Relaxed crystal structures

Cs2NbI4F2 (I4/mmm), relaxed in r2SCAN+rVV10:
{"group": "I4/mmm", "cell": {"a": 8.342, "c": 10.077}, "sites": [["Cs", "4d", 0, 0.5, 0.25], ["Nb", "2a", 0, 0, 0], ["I", "8h", 0.2425, 0.2425, 0], ["F", "4e", 0, 0, 0.1874]]}

Nb2IF4 (Im-3m), relaxed in r2SCAN+rVV10:
{"group": "Im-3m", "cell": {"a": 9.679}, "sites": [["Nb", "12e", 0.2031, 0, 0], ["F", "24h", 0, 0.2124, 0.2124], ["I", "6b", 0.5, 0, 0]]}

Nb3F7 (I4/mmm), relaxed in r2SCAN+rVV10:
{"group": "I4/mmm", "cell": {"a": 8.061, "c": 8.468}, "sites": [["Nb", "8i", 0.2415, 0, 0], ["Nb", "4e", 0, 0, 0.2264], ["F", "8h", 0.2587, 0.2587, 0], ["F", "16n", 0, 0.2546, 0.2456], ["F", "4c", 0, 0.5, 0]]}

Nb3F7 (Cmce), relaxed in r2SCAN+rVV10:
{"group": "Cmce", "cell": {"a": 11.366, "b": 10.24, "c": 9.816}, "sites": [["Nb", "8f", 0, 0.1551, 0.1108], ["Nb", "16g", 0.1219, 0.9251, 0.1149], ["F", "16g", 0.1265, 0.0866, 0.2438], ["F", "16g", 0.1268, 0.2484, 0.9955], ["F", "8f", 0, 0.8343, 0.2532], ["F", "8d", 0.2574, 0, 0], ["F", "8e", 0.25, 0.8478, 0.25]]}

Nb3I7 (Cmce), relaxed in r2SCAN+rVV10:
{"group": "Cmce", "cell": {"a": 15.145, "b": 14.551, "c": 12.652}, "sites": [["Nb", "8f", 0, 0.1028, 0.0713], ["Nb", "16g", 0.1055, 0.9438, 0.1074], ["I", "16g", 0.1226, 0.096, 0.2394], ["I", "16g", 0.1229, 0.2296, 0.987], ["I", "8f", 0, 0.8634, 0.2653], ["I", "8d", 0.2586, 0, 0], ["I", "8e", 0.25, 0.8562, 0.25]]}

Nb3I6F (Cmce), relaxed in r2SCAN+rVV10:
{"group": "Cmce", "cell": {"a": 15.586, "b": 17.007, "c": 9.991}, "sites": [["Nb", "8f", 0, 0.0884, 0.1179], ["Nb", "16g", 0.099, 0.9479, 0.1151], ["I", "16g", 0.1229, 0.0613, 0.3188], ["I", "16g", 0.1229, 0.1956, 1.0244], ["I", "8f", 0, 0.864, 0.3024], ["F", "8d", 0.1946, 0, 0], ["I", "8e", 0.25, 0.8722, 0.25]]}

Nb3I6F (Cmce), relaxed in r2SCAN+rVV10:
{"group": "Cmce", "cell": {"a": 14.69, "b": 14.322, "c": 12.883}, "sites": [["Nb", "8f", 0, 0.1056, 0.0727], ["Nb", "16g", 0.1021, 0.942, 0.1047], ["I", "16g", 0.1234, 0.0928, 0.2387], ["I", "16g", 0.124, 0.2338, 0.9869], ["F", "8f", 0, 0.8874, 0.2014], ["I", "8d", 0.2612, 0, 0], ["I", "8e", 0.25, 0.8529, 0.25]]}

Nb6I13F (Aea2), relaxed in r2SCAN+rVV10:
{"group": "Aea2", "cell": {"a": 12.156, "b": 14.82, "c": 15.346}, "sites": [["Nb", "8b", 0.0757, 0.1033, 0], ["Nb", "8b", 0.1042, 0.9479, 0.1065], ["Nb", "8b", 0.1126, 0.9464, 0.8998], ["I", "8b", 0.2448, 0.0944, 0.1264], ["I", "8b", 0.2519, 0.0953, 0.8819], ["I", "8b", 0.9888, 0.2244, 0.125], ["I", "8b", 0.9838, 0.2243, 0.8789], ["I", "8b", 0.2733, 0.8666, 0.0079], ["I", "8b", 0.2295, 0.8674, 0.2613], ["I", "4a", 0, 0, 0.7483], ["F", "4a", 0, 0, 0.2017]]}

Nb6I13F (Aea2), relaxed in r2SCANh:
{"group": "Aea2", "cell": {"a": 12.244, "b": 15.612, "c": 15.524}, "sites": [["Nb", "8b", 0.073, 0.0995, 0], ["Nb", "8b", 0.1043, 0.9521, 0.1049], ["Nb", "8b", 0.1129, 0.9509, 0.9015], ["I", "8b", 0.2409, 0.0929, 0.1255], ["I", "8b", 0.2478, 0.0946, 0.8835], ["I", "8b", 0.9837, 0.2129, 0.1232], ["I", "8b", 0.9786, 0.2128, 0.88], ["I", "8b", 0.2738, 0.8766, 0.0081], ["I", "8b", 0.2265, 0.8786, 0.2628], ["I", "4a", 0, 0, 0.752], ["F", "4a", 0, 0, 0.1983]]}

Nb6I13F (Cmc21), relaxed in r2SCAN+rVV10:
{"group": "Cmc2_1", "cell": {"a": 14.823, "b": 14.502, "c": 12.826}, "sites": [["Nb", "4a", 0, 0.3569, 0.072], ["Nb", "4a", 0, 0.1487, 0.9308], ["Nb", "8b", 0.1011, 0.1948, 0.1106], ["Nb", "8b", 0.1082, 0.307, 0.8986], ["I", "8b", 0.1219, 0.3459, 0.2413], ["I", "8b", 0.1254, 0.1544, 0.7673], ["I", "8b", 0.126, 0.4823, 0.99], ["I", "8b", 0.122, 0.0211, 0.02], ["I", "4a", 0, 0.3877, 0.7416], ["I", "8b", 0.2617, 0.2481, 0.0088], ["I", "8b", 0.2355, 0.1065, 0.2626], ["F", "4a", 0, 0.1428, 0.2077]]}

Nb6I13F (Cc), relaxed in r2SCAN+rVV10:
{"group": "Cc", "cell": {"a": 14.965, "b": 14.609, "c": 12.617, "beta": 90.73}, "sites": [["Nb", "4a", 0, 0.3475, 0.0713], ["Nb", "4a", -0.0064, 0.1443, 0.9236], ["Nb", "4a", 0.1011, 0.1891, 0.1012], ["Nb", "4a", 0.8903, 0.1921, 0.104], ["Nb", "4a", 0.1008, 0.302, 0.8898], ["Nb", "4a", 0.8892, 0.3042, 0.891], ["F", "4a", 0.1007, 0.3115, 0.1826], ["I", "4a", 0.8847, 0.3436, 0.2444], ["I", "4a", 0.116, 0.1517, 0.7548], ["I", "4a", 0.864, 0.1534, 0.7585], ["I", "4a", 0.1237, 0.4732, 0.9935], ["I", "4a", 0.8753, 0.4754, 0.9895], ["I", "4a", 0.1194, 0.0175, 0.0078], ["I", "4a", 0.8715, 0.0189, 0.0111], ["I", "4a", -0.0011, 0.1135, 0.2629], ["I", "4a", -0.0054, 0.3861, 0.7338], ["I", "4a", 0.2561, 0.2458, -0.0011], ["I", "4a", 0.7346, 0.25, -0.0007], ["I", "4a", 0.2444, 0.1071, 0.2499], ["I", "4a", 0.7463, 0.1084, 0.2497]]}

Nb6I13F (C2221), relaxed in r2SCAN+rVV10:
{"group": "C222_1", "cell": {"a": 15.337, "b": 14.71, "c": 12.246}, "sites": [["Nb", "8c", 0.2468, 0.1036, 0.0758], ["Nb", "8c", 0.352, 0.9484, 0.1047], ["Nb", "8c", 0.1451, 0.9437, 0.1096], ["I", "8c", 0.3716, 0.0946, 0.246], ["I", "8c", 0.1271, 0.0935, 0.2487], ["I", "8c", 0.3739, 0.2234, 0.9881], ["I", "8c", 0.1271, 0.2285, 0.9886], ["I", "8c", 0.2509, 0.8643, 0.2703], ["I", "4b", 0, 0.3708, 0.25], ["I", "4b", 0, 0.8549, 0.25], ["I", "4a", 0.9943, 0, 0], ["F", "4a", 0.4475, 0, 0]]}
